Relaxed surfaces of ZnSnP2 (I-42d)

Miller indices refer to the conventional cell with roughly a = 5.7 Å, c = 11.3 Å. A slab's termination, or an adsorbate's site, needn't be the most stable one. Unless it was free, the lattice is the bulk crystal's, which may come from another functional.

A (323) slab (64 P, 32 Sn and 32 Zn atoms), relaxed in r2SCAN+rVV10 with the first 46 atoms held:
128
Lattice="12.614 0 0 -5.0251 19.6662 0 0 0 25.8172" pbc="T T F"
P 1.891 8.246 10.99
P 5.685 18.079 10.99
Zn 0 9.669 11.106
Zn 3.794 19.502 11.106
P 0.678 1.31 11.383
P 4.472 11.143 11.383
Sn 11.345 2.899 11.466
Sn 2.525 12.732 11.466
P 3.147 4.322 11.582
P 6.942 14.155 11.582
Sn 1.256 5.961 11.827
Sn 5.051 15.795 11.827
P 5.616 7.55 11.911
P -3.203 17.383 11.911
Zn 3.782 9.024 12.188
Zn 7.576 18.857 12.188
P 4.403 0.83 12.432
P 8.198 10.663 12.432
Zn 2.513 2.254 12.548
Zn 6.307 12.087 12.548
P 6.985 3.727 12.825
P -1.835 13.56 12.825
Sn 5.038 5.316 12.909
Sn -3.782 15.149 12.909
P 9.454 6.74 13.025
P 0.635 16.573 13.025
Sn 7.563 8.379 13.269
Sn -1.256 18.212 13.269
P 8.129 0.135 13.353
P -0.691 9.968 13.353
Zn 6.294 1.608 13.63
Zn -2.525 11.441 13.63
P 10.71 3.247 13.874
P 1.891 13.081 13.874
Zn 8.82 4.671 13.99
Zn 0 14.504 13.99
P 0.678 6.145 14.267
P 4.472 15.978 14.267
Sn -1.269 7.733 14.351
Sn 2.525 17.567 14.351
P 3.147 9.157 14.467
P 6.942 18.99 14.467
Sn 10.076 0.963 14.711
Sn 1.256 10.796 14.711
P 1.822 2.552 14.795
P 5.616 12.385 14.795
P 4.358 16.695 7.129
P 0.554 6.774 7.182
Sn -0.963 16.968 7.164
P 12.04 0.112 7.368
P 3.219 9.955 7.388
Sn 2.093 17.559 7.712
P 1.98 3.21 7.788
Sn -1.818 7.42 7.853
P 5.701 13.114 7.862
Zn 4.228 14.729 8.449
Zn 10.521 1.25 8.506
Zn 0.515 4.803 8.471
Sn 2.445 7.807 8.542
P 6.949 9.306 8.547
Zn 1.697 11.093 8.512
Sn 6.3 17.621 8.55
P 8.241 16.049 8.583
P -1.831 19.049 8.736
P 5.651 2.645 8.835
P 9.395 12.461 8.82
Sn 1.27 1.104 8.854
P 4.364 6.22 8.883
Sn 5.082 10.943 8.89
Zn 3.71 3.987 9.172
Zn 7.501 13.875 9.172
P 8.266 5.913 9.462
P -0.61 15.711 9.478
Zn 6.333 7.298 9.591
Zn -2.595 17.023 9.727
Sn 5.055 0.517 10.003
P -1.866 8.767 9.985
Sn 8.737 10.321 9.962
P 1.977 18.598 9.978
P 9.341 1.984 10.25
Sn 7.418 3.693 10.262
P 0.514 11.829 10.256
Sn -1.472 13.471 10.254
P -0.711 5.123 10.471
P 3.061 14.975 10.477
Zn 10.045 6.633 10.781
Zn 1.216 16.475 10.751
Zn 3.819 13.861 14.988
Zn -0.043 4.037 15.078
P 4.329 5.602 15.363
P 8.192 15.494 15.409
Zn 2.474 7.112 15.54
Zn 6.286 16.941 15.483
P -1.858 18.367 15.747
P 6.956 8.543 15.775
Sn 5.024 10.219 15.848
Sn 1.234 0.379 15.854
P 5.827 1.781 15.967
P 9.483 11.754 16.015
Zn 6.446 6.241 16.072
Zn -2.249 16.078 16.095
Sn 3.779 3.228 16.17
P 8.218 4.815 16.297
Sn 7.431 13.221 16.273
P -0.464 14.626 16.343
Zn 8.98 9.556 16.407
Zn 0.164 19.289 16.409
P -1.925 8.028 16.767
P 1.918 17.792 16.813
P 0.572 10.913 17.145
P 9.622 1.013 17.192
P -0.948 4.309 17.311
P 4.269 14.759 17.3
Zn 4.118 18.382 17.37
Zn 0.232 8.561 17.456
Sn 7.57 2.703 17.705
P 5.454 16.509 17.731
Zn 11.652 2.047 17.77
Zn 2.651 11.373 17.835
Sn -1.376 12.634 17.786
Sn 1.509 15.446 17.816
P 2.12 7.341 17.924
Sn 1.264 5.055 18.004
Sn 9.77 5.937 18.031
P 1.16 1.206 18.289
P 4.84 11.228 18.284
P 5.61 13.303 18.309
P 2.574 2.912 18.464

A (211) slab (40 P, 20 Sn and 20 Zn atoms), relaxed in r2SCAN+rVV10 with the first 32 atoms held:
80
Lattice="10.5398 0 0 -0.0307 13.8132 0 0 0 26.5664" pbc="T T F"
Zn 6.014 4.602 11.023
Zn 5.999 11.509 11.023
P 6.661 6.853 11.385
P 6.646 13.759 11.385
Sn 2.248 5.753 11.638
Sn 2.232 12.659 11.638
P 3.044 1.199 12.055
P 3.029 8.106 12.055
Sn 9.021 6.903 12.252
Sn 9.006 13.81 12.252
P 9.885 2.35 12.504
P 9.87 9.257 12.504
Zn 5.27 1.147 12.866
Zn 5.255 8.054 12.866
P 5.984 3.398 13.064
P 5.969 10.304 13.064
Zn 1.503 2.298 13.481
Zn 1.488 9.204 13.481
P 2.151 4.548 13.843
P 2.135 11.455 13.843
Sn 8.277 3.448 14.095
Sn 8.262 10.355 14.095
P 9.058 5.801 14.512
P 9.043 12.708 14.512
Sn 4.51 4.599 14.709
Sn 4.495 11.505 14.709
P 5.374 0.046 14.962
P 5.359 6.952 14.962
Zn 0.744 5.749 15.324
Zn 0.729 12.656 15.324
P 1.474 1.093 15.521
P 1.458 8 15.521
Sn 8.48 4.235 7.341
P 8.334 0.254 7.402
P 8.408 6.843 7.416
P 0.861 11.053 7.379
Sn 8.963 11.77 7.921
P 4.129 0.913 7.973
P 4.588 8.187 7.965
Zn 2.774 12.682 8.268
P 0.588 2.62 8.623
Zn 4.066 6.148 8.68
Zn 10.236 7.311 8.742
Zn 10.191 0.582 8.873
P 0.754 9.425 8.898
Sn 6.516 0.996 9.076
Sn 6.906 7.957 9.08
P 7.366 3.4 9.499
P 7.617 10.383 9.561
Sn 2.782 2.168 9.687
Sn 3.096 9.174 9.794
P 3.846 11.536 10.026
P 3.822 4.485 10.131
Zn 9.687 3.387 10.345
P 10.493 5.747 10.546
Zn 9.803 10.361 10.512
P 10.48 12.697 10.56
Zn 7.432 13.761 15.939
Zn 7.52 6.892 16.033
P 8.116 2.219 16.276
P 8.274 9.183 16.382
Sn 3.682 7.941 16.601
Sn 3.846 1.081 16.662
P 4.477 10.301 16.95
P 4.561 3.559 17.03
Sn 0.185 9.356 17.222
Sn 10.399 1.862 17.333
Zn 6.757 10.664 17.333
Zn 6.907 3.879 17.384
P 0.754 4.276 17.354
P 0.781 11.817 17.584
Zn 2.883 4.92 17.945
Zn 3.166 11.968 17.998
P 6.89 12.822 18.061
P 7.382 5.954 18.265
Sn 9.809 5.941 18.353
P 4.81 13.572 18.708
P 2.949 7.05 18.895
Sn 9.492 13.256 19.14
P 0.854 7.747 19.197

A (113) slab (32 P, 16 Sn and 16 Zn atoms), relaxed in r2SCAN+rVV10 with the first 25 atoms held:
64
Lattice="7.9615 0 0 3.9808 16.4328 0 0 0 25.6207" pbc="T T F"
P 6.06 5.736 10.68
Sn 1.99 3.385 10.961
Zn 5.971 3.385 10.961
P 4.07 9.25 11.242
P 7.873 9.121 11.364
Sn 3.981 6.77 11.645
Zn 7.962 6.77 11.645
P 9.863 12.635 11.925
P 6.06 12.506 12.047
Zn 5.971 10.155 12.328
Sn 9.952 10.155 12.328
P 4.07 16.02 12.609
P 7.873 15.891 12.731
Sn 3.981 13.54 13.012
Zn 7.962 13.54 13.012
P 5.882 2.972 13.293
P 2.079 2.843 13.415
Zn 1.99 0.492 13.695
Sn 5.971 0.492 13.695
P 8.05 6.357 13.976
P 3.892 6.228 14.098
Zn 3.981 3.877 14.379
Sn 7.962 3.877 14.379
P 5.882 9.742 14.66
P 10.041 9.613 14.782
P 6.271 7.777 7.333
P 7.968 3.624 7.923
P 4.045 3.7 7.853
Zn 1.995 4.862 8.021
Sn 6.082 5.368 8.221
P 8.003 11.646 8.266
Zn 4.329 8.442 8.374
P 2.152 7.224 8.559
Sn 8.024 9.061 8.82
P 5.799 15.133 9.012
P 9.968 15.214 9.175
P 3.898 10.497 9.383
Sn 5.922 12.489 9.518
Zn 9.452 12.939 9.606
P 7.89 2.466 9.828
P 4.067 2.572 9.764
Sn 7.875 16.138 10.088
Zn 3.958 16.155 10.116
P 1.904 6.062 10.462
Sn 5.962 7.281 14.995
Zn 1.999 7.261 15.083
Zn 3.96 10.785 15.426
P 7.851 13.005 15.426
P 3.931 13.091 15.518
Zn 9.821 14.052 15.941
P 1.93 0.006 16.049
Sn 7.956 10.495 16.026
P 9.968 16.409 16.211
Zn 7.964 1.163 16.626
P 3.89 3.635 16.747
P 7.927 3.483 16.888
Sn 5.947 13.952 16.952
Sn 3.903 1.136 17.09
Zn 5.92 4.593 17.255
P 1.989 6.985 17.479
P 5.952 6.957 17.524
Zn 7.973 8.172 17.507
Sn 3.905 8.613 17.593
Sn 1.967 4.475 18.328

A (113) slab (32 P, 16 Sn and 16 Zn atoms), relaxed in r2SCAN+rVV10 with the first 25 atoms held:
64
Lattice="7.9615 0 0 3.9808 16.4328 0 0 0 25.6207" pbc="T T F"
P 6.06 5.736 10.68
Sn 1.99 3.385 10.961
Zn 5.971 3.385 10.961
P 4.07 9.25 11.242
P 7.873 9.121 11.364
Sn 3.981 6.77 11.645
Zn 7.962 6.77 11.645
P 9.863 12.635 11.925
P 6.06 12.506 12.047
Zn 5.971 10.155 12.328
Sn 9.952 10.155 12.328
P 4.07 16.02 12.609
P 7.873 15.891 12.731
Sn 3.981 13.54 13.012
Zn 7.962 13.54 13.012
P 5.882 2.972 13.293
P 2.079 2.843 13.415
Zn 1.99 0.492 13.695
Sn 5.971 0.492 13.695
P 8.05 6.357 13.976
P 3.892 6.228 14.098
Zn 3.981 3.877 14.379
Sn 7.962 3.877 14.379
P 5.882 9.742 14.66
P 10.041 9.613 14.782
P 6.238 7.779 7.34
P 7.959 3.613 7.916
P 4.037 3.693 7.852
Zn 1.984 4.862 8.018
Sn 6.074 5.364 8.222
P 8.007 11.617 8.264
Zn 4.292 8.456 8.38
P 2.127 7.223 8.547
Sn 8.002 9.047 8.821
P 5.802 15.112 9.009
P 9.987 15.174 9.202
P 3.898 10.525 9.384
Sn 5.932 12.479 9.522
Zn 9.486 12.891 9.593
P 7.89 2.455 9.822
P 4.069 2.559 9.76
Sn 7.88 16.123 10.096
Zn 3.969 16.16 10.132
P 1.902 6.061 10.457
Sn 5.963 7.281 14.996
Zn 1.999 7.261 15.082
Zn 3.963 10.785 15.429
P 7.863 13.011 15.415
P 3.932 13.088 15.512
Zn 9.83 14.08 15.934
P 1.962 0.027 16.04
Sn 7.956 10.503 16.02
P 9.96 16.424 16.199
Zn 7.975 1.144 16.61
P 3.896 3.611 16.731
P 7.932 3.474 16.882
Sn 5.951 13.986 16.913
Sn 3.914 1.11 17.241
Zn 5.915 4.577 17.247
P 2.003 6.987 17.476
P 5.96 6.952 17.522
Zn 7.983 8.165 17.501
Sn 3.919 8.614 17.585
Sn 1.988 4.464 18.308

A (323) slab (32 P, 16 Sn and 16 Zn atoms), relaxed in r2SCAN+rVV10 with the first 24 atoms held:
64
Lattice="10.5398 0 0 -4.5412 11.7682 0 0 0 25.7013" pbc="T T F"
P 2.151 5.55 10.874
Zn 1.503 3.273 10.99
P -1.481 6.915 11.267
Sn 8.277 4.527 11.351
P 5.359 8.134 11.466
Sn 4.51 5.78 11.711
P 1.458 9.276 11.795
Zn 0.744 7.034 12.072
P -2.375 10.564 12.316
Zn -3.022 8.287 12.432
P 9.074 0.161 12.709
Sn 3.751 9.541 12.793
P 5.374 1.38 12.909
P 1.474 2.522 13.237
Sn -0.015 10.794 13.153
Zn 0.759 0.279 13.514
P 8.18 3.809 13.758
Zn 7.533 1.533 13.874
Sn 3.766 2.786 14.235
P 4.548 5.175 14.151
P 0.849 6.394 14.351
Sn 0 4.04 14.595
P 7.488 7.535 14.679
Zn 6.773 5.293 14.956
P 3.969 4.799 7.048
P 0.088 6.193 7.266
Sn 4.216 2.347 7.702
P 6.812 7.384 7.755
Zn 5.813 5.437 8.339
Zn -0.431 4.355 8.379
Sn 2.367 6.222 8.426
P -0.652 9.914 8.446
P 6.036 11.071 8.731
Sn -1.482 7.575 8.784
P 3.153 8.586 8.782
Zn 5.474 8.783 9.061
P 6.589 0.57 9.357
Zn 1.45 10.048 9.486
P 3.02 1.865 9.873
Sn -2.261 11.206 9.857
Sn 8.967 0.578 10.147
P -0.688 2.992 10.124
P 5.996 4.237 10.366
Zn 5.264 1.968 10.66
P 3.717 8.76 15.238
Zn 2.987 6.489 15.426
P 0.041 10.176 15.636
Sn -0.812 7.769 15.743
P -3.82 11.498 15.833
Zn 2.358 10.498 15.947
Sn 6.119 9.077 16.059
P 7.546 0.908 16.183
Zn -1.586 11.732 16.276
P 3.69 2.121 16.666
P 0.049 3.544 17.067
P 6.817 4.328 17.181
Zn 2.369 3.932 17.347
Sn 9.767 1.058 17.497
Zn -1.605 5.101 17.654
P 2.893 6.127 17.816
Sn 5.964 1.996 17.916
Sn 5.326 6.115 17.897
P -1.563 7.381 18.171
P 6.877 8.095 18.351

A (305) slab (64 P, 32 Sn and 32 Zn atoms), relaxed in r2SCAN+rVV10:
128
Lattice="5.6297 0 0 0 44.0352 0 0 0 25.8249" pbc="T T F"
P 4.325 6.468 7.394
P 5.03 10.704 7.526
P 1.12 28.571 7.494
P 4.232 2.381 7.679
P 1.089 24.494 7.693
Zn 5.509 8.43 7.946
P 1.131 20.417 7.87
P 4.203 42.325 7.933
P 1.244 16.535 8.084
Sn 5.534 4.426 8.166
Sn 2.344 26.553 8.246
Zn 2.144 30.542 8.285
P 4.327 38.401 8.251
Sn 5.43 0.295 8.434
Sn 2.328 22.431 8.409
P 0.961 12 8.481
Zn 2.339 18.552 8.614
P 4.301 34.401 8.748
Zn 5.374 40.423 8.709
Zn 2.718 15.143 9.01
Sn 0.305 32.449 9.063
Zn 5.372 36.487 9.067
Sn 3.022 10.51 9.16
P 1.583 8.466 9.473
Sn 3.061 6.511 9.599
P 4.058 30.725 9.564
Sn 5.422 28.66 9.668
Zn 3.03 2.497 9.802
Zn 5.522 24.586 9.819
P 1.672 4.426 9.883
P 4.144 26.504 9.929
P 1.742 0.528 10.003
Zn 5.605 20.602 9.979
P 4.255 22.599 9.997
Zn 3.056 42.551 10.04
P 4.183 18.7 10.08
P 1.587 40.688 10.159
Sn 0.024 16.616 10.271
Sn 2.985 38.573 10.306
P 4.195 14.549 10.613
P 1.469 36.576 10.649
Sn 0.08 12.466 10.851
Sn 2.981 34.56 10.907
Zn 0.187 8.72 11.428
P 4.252 10.53 11.353
P 1.399 32.646 11.373
P 4.577 6.691 11.585
P 1.44 28.767 11.608
Zn 2.78 30.777 11.561
P 4.448 2.784 11.71
P 1.316 24.835 11.731
Zn 0.207 4.709 11.789
Zn 2.687 26.777 11.828
Sn 0.232 0.72 12.035
P 1.2 20.758 12.044
Sn 2.722 22.76 12.022
P 4.316 42.775 12.087
Sn 2.784 18.773 12.189
Sn 0.199 40.745 12.263
P 1.391 16.702 12.401
P 4.337 38.724 12.48
Zn 2.844 14.794 12.577
Zn 0.103 36.807 12.571
P 1.601 12.823 12.825
P 4.416 34.866 13
Zn 0.029 32.895 13.248
P 1.523 8.965 13.345
Zn 2.918 10.882 13.254
P 4.206 30.986 13.424
Sn 3.014 6.943 13.562
Sn 5.599 28.916 13.636
P 1.501 4.914 13.738
Sn 3.047 2.934 13.789
Sn 5.537 24.929 13.802
P 4.015 26.931 13.78
Zn 5.502 20.912 13.997
Zn 3.021 42.98 14.036
P 1.633 0.869 14.114
P 4.131 22.854 14.094
P 4.255 18.922 14.216
P 1.762 40.998 14.24
Zn 5.595 16.912 14.264
Zn 3.002 38.969 14.397
P 4.214 15.042 14.452
P 1.437 37.158 14.472
Sn 0.166 13.129 14.918
Sn 2.895 35.223 14.974
P 4.284 11.113 15.176
P 1.38 33.14 15.212
Sn 0.17 9.116 15.519
Sn 2.839 31.072 15.554
P 4.402 7.001 15.665
P 1.368 28.989 15.745
P 4.557 3.126 15.822
Zn 0.241 5.137 15.785
P 1.44 25.09 15.828
Zn 2.79 27.087 15.846
P 1.329 21.185 15.896
P 4.487 43.263 15.941
Zn 0.215 1.157 16.023
Zn 2.707 23.103 16.006
Sn 2.608 19.029 16.157
Sn 0.246 41.178 16.226
P 1.244 16.964 16.261
P 4.398 39.222 16.352
Sn 0.207 37.179 16.665
Zn 2.557 11.202 16.758
Sn 3.12 15.24 16.762
Zn 5.533 32.546 16.815
Zn 2.559 7.266 17.116
P 1.486 13.288 17.077
Zn 5.154 29.137 17.211
P 3.775 35.689 17.344
Sn 2.615 3.359 17.391
Sn 5.143 25.258 17.416
Zn 4.959 17.147 17.539
P 1.512 9.288 17.574
Sn 5.159 21.136 17.579
P 4.059 31.154 17.741
Sn 2.719 43.263 17.658
P 1.388 5.364 17.892
Zn 2.694 39.259 17.879
P 3.946 27.272 17.955
P 1.417 1.273 18.146
P 3.904 23.195 18.132
P 3.935 19.118 18.331
P 2.215 36.985 18.299
P 1.51 41.22 18.431

A (215) slab (28 P, 14 Sn and 14 Zn atoms), relaxed in r2SCAN+rVV10 with the first 21 atoms held:
56
Lattice="10.5398 0 0 -3.0223 10.0972 0 0 0 25.8731" pbc="T T F"
Sn 5.285 2.343 10.749
P 6.818 8.194 10.884
Sn 4.526 9.186 11.169
P 8.947 4.969 11.417
Zn 6.789 5.932 11.59
P 0.737 1.875 11.875
Zn 9.052 2.677 12.01
P 0.112 8.688 12.182
Sn -2.248 9.52 12.43
P 2.308 5.274 12.565
Sn 0.015 6.266 12.85
P 4.437 2.05 13.098
Zn 2.278 3.012 13.27
P 3.744 9.053 13.556
Zn 1.519 9.855 13.691
P 6.141 5.769 13.863
Sn 3.782 6.601 14.111
P 8.337 2.355 14.246
Sn 6.045 3.347 14.531
P 7.444 9.227 14.779
Zn 8.308 0.093 14.951
P 6.211 7.336 6.944
P 8.375 3.957 7.43
Sn 4.381 8.956 7.653
P 0.004 0.703 7.886
Sn 6.392 5.245 8.165
Zn 8.654 1.876 8.485
Zn 7.561 8.535 8.585
P 1.688 4.387 8.668
P -0.813 7.706 8.804
Sn -0.633 5.221 9.031
P 3.9 1.094 9.092
Sn 1.539 1.967 9.433
P 3.012 7.921 9.626
Zn 0.846 8.956 9.868
Zn 2.921 5.601 10.239
P 5.179 4.818 10.28
P 7.637 1.518 10.55
P -0.775 6.083 15.279
Zn 7.544 6.978 15.421
P 1.64 2.734 15.591
Sn -0.699 3.617 15.884
P 0.852 9.649 15.969
Zn 0.902 7.381 16.206
Sn 1.505 0.272 16.304
P 2.991 6.364 16.562
Zn 3.192 4.061 16.664
P 5.281 3.132 16.967
P 7.41 0.08 17.208
Sn 4.894 7.809 17.426
Zn 7.287 3.581 17.886
P 7.277 7.432 17.89
Sn 5.008 0.691 17.997
Zn 9.313 1.008 18.151
P 9.445 3.349 18.357
P -2.574 9.463 18.464

A (215) slab (28 P, 14 Sn and 14 Zn atoms), relaxed in r2SCAN+rVV10 with the first 21 atoms held:
56
Lattice="10.5398 0 0 -3.0223 10.0972 0 0 0 25.8731" pbc="T T F"
Sn 5.285 2.343 10.749
P 6.818 8.194 10.884
Sn 4.526 9.186 11.169
P 8.947 4.969 11.417
Zn 6.789 5.932 11.59
P 0.737 1.875 11.875
Zn 9.052 2.677 12.01
P 0.112 8.688 12.182
Sn -2.248 9.52 12.43
P 2.308 5.274 12.565
Sn 0.015 6.266 12.85
P 4.437 2.05 13.098
Zn 2.278 3.012 13.27
P 3.744 9.053 13.556
Zn 1.519 9.855 13.691
P 6.141 5.769 13.863
Sn 3.782 6.601 14.111
P 8.337 2.355 14.246
Sn 6.045 3.347 14.531
P 7.444 9.227 14.779
Zn 8.308 0.093 14.951
P 6.186 7.356 6.942
P 8.364 3.997 7.419
Sn 4.356 8.969 7.667
P -0.042 0.701 8.002
Sn 6.377 5.266 8.165
Zn 8.624 1.934 8.473
Zn 7.571 8.51 8.582
P 1.682 4.398 8.664
P -0.795 7.713 8.774
Sn -0.633 5.239 9.039
P 3.903 1.102 9.086
Sn 1.566 1.995 9.447
P 3.001 7.921 9.637
Zn 0.855 8.968 9.864
Zn 2.924 5.609 10.239
P 5.176 4.815 10.282
P 7.635 1.52 10.551
P -0.777 6.082 15.278
Zn 7.541 6.979 15.421
P 1.642 2.733 15.59
Sn -0.698 3.617 15.884
P 0.849 9.646 15.968
Zn 0.9 7.378 16.206
Sn 1.502 0.272 16.306
P 2.989 6.363 16.562
Zn 3.195 4.059 16.662
P 5.284 3.131 16.967
P 7.409 0.078 17.207
Sn 4.891 7.805 17.429
Zn 7.29 3.582 17.887
P 7.276 7.433 17.89
Sn 5.007 0.689 17.993
Zn 9.313 1.008 18.151
P 9.448 3.348 18.356
P -2.573 9.464 18.467

A (314) slab (28 P, 14 Sn and 14 Zn atoms), relaxed in r2SCAN+rVV10 with the first 22 atoms held:
56
Lattice="6.9066 0 0 -2.3178 17.201 0 0 0 26.2919" pbc="T T F"
P 2.249 15.103 10.971
Sn 4.612 6.14 11.623
P 3.51 8.399 11.59
Zn 0 14.74 11.623
P -1.204 16.781 11.657
P 4.669 1.477 12.276
Sn 1.159 7.982 12.376
Zn 3.453 16.583 12.376
P -0.045 10.187 12.477
Sn 2.318 1.224 13.129
P 1.216 3.484 13.096
Zn 4.612 9.825 13.129
P 3.408 11.865 13.163
P 0.057 13.763 13.781
Sn 5.771 3.067 13.882
Zn 1.159 11.667 13.882
P 4.567 5.272 13.983
Zn 2.318 4.909 14.635
Sn 4.612 13.51 14.635
P 3.51 15.769 14.601
P 1.114 6.95 14.668
P 4.669 8.847 15.287
P 1.389 13.606 7.599
P -2.102 16.047 7.648
Zn -0.764 14.273 8.302
P 3.65 0.881 8.413
Sn 2.434 15.788 8.577
P 2.139 11.877 8.787
P -0.294 8.422 8.968
Sn 1.312 0.471 9.212
Zn 4.471 8.706 9.578
P 0.042 2.555 9.776
P 3.604 4.628 9.906
Zn 4.599 2.431 10.002
Sn 0.106 10.878 10.073
P -1.174 13.08 10.226
P -0.016 6.771 10.484
Zn 1.593 3.963 10.733
Sn 3.323 12.881 10.848
Zn 5.74 6.748 15.354
P 2.366 0.248 15.513
Zn 0.06 0.214 15.72
Sn 1.228 15.089 15.678
Sn 2.313 8.697 16.046
P 1.004 10.842 16.064
P 5.776 2.154 16.256
Zn 3.476 2.055 16.439
P 2.165 3.951 16.876
Zn 2.575 12.195 16.914
P 4.744 12.705 17.112
Sn -1.231 10.248 17.201
P 5.707 5.957 17.653
Sn 3.267 5.871 17.935
Sn -0.097 3.585 18.183
Zn -0.131 7.913 18.26
P 2.198 8.038 18.515
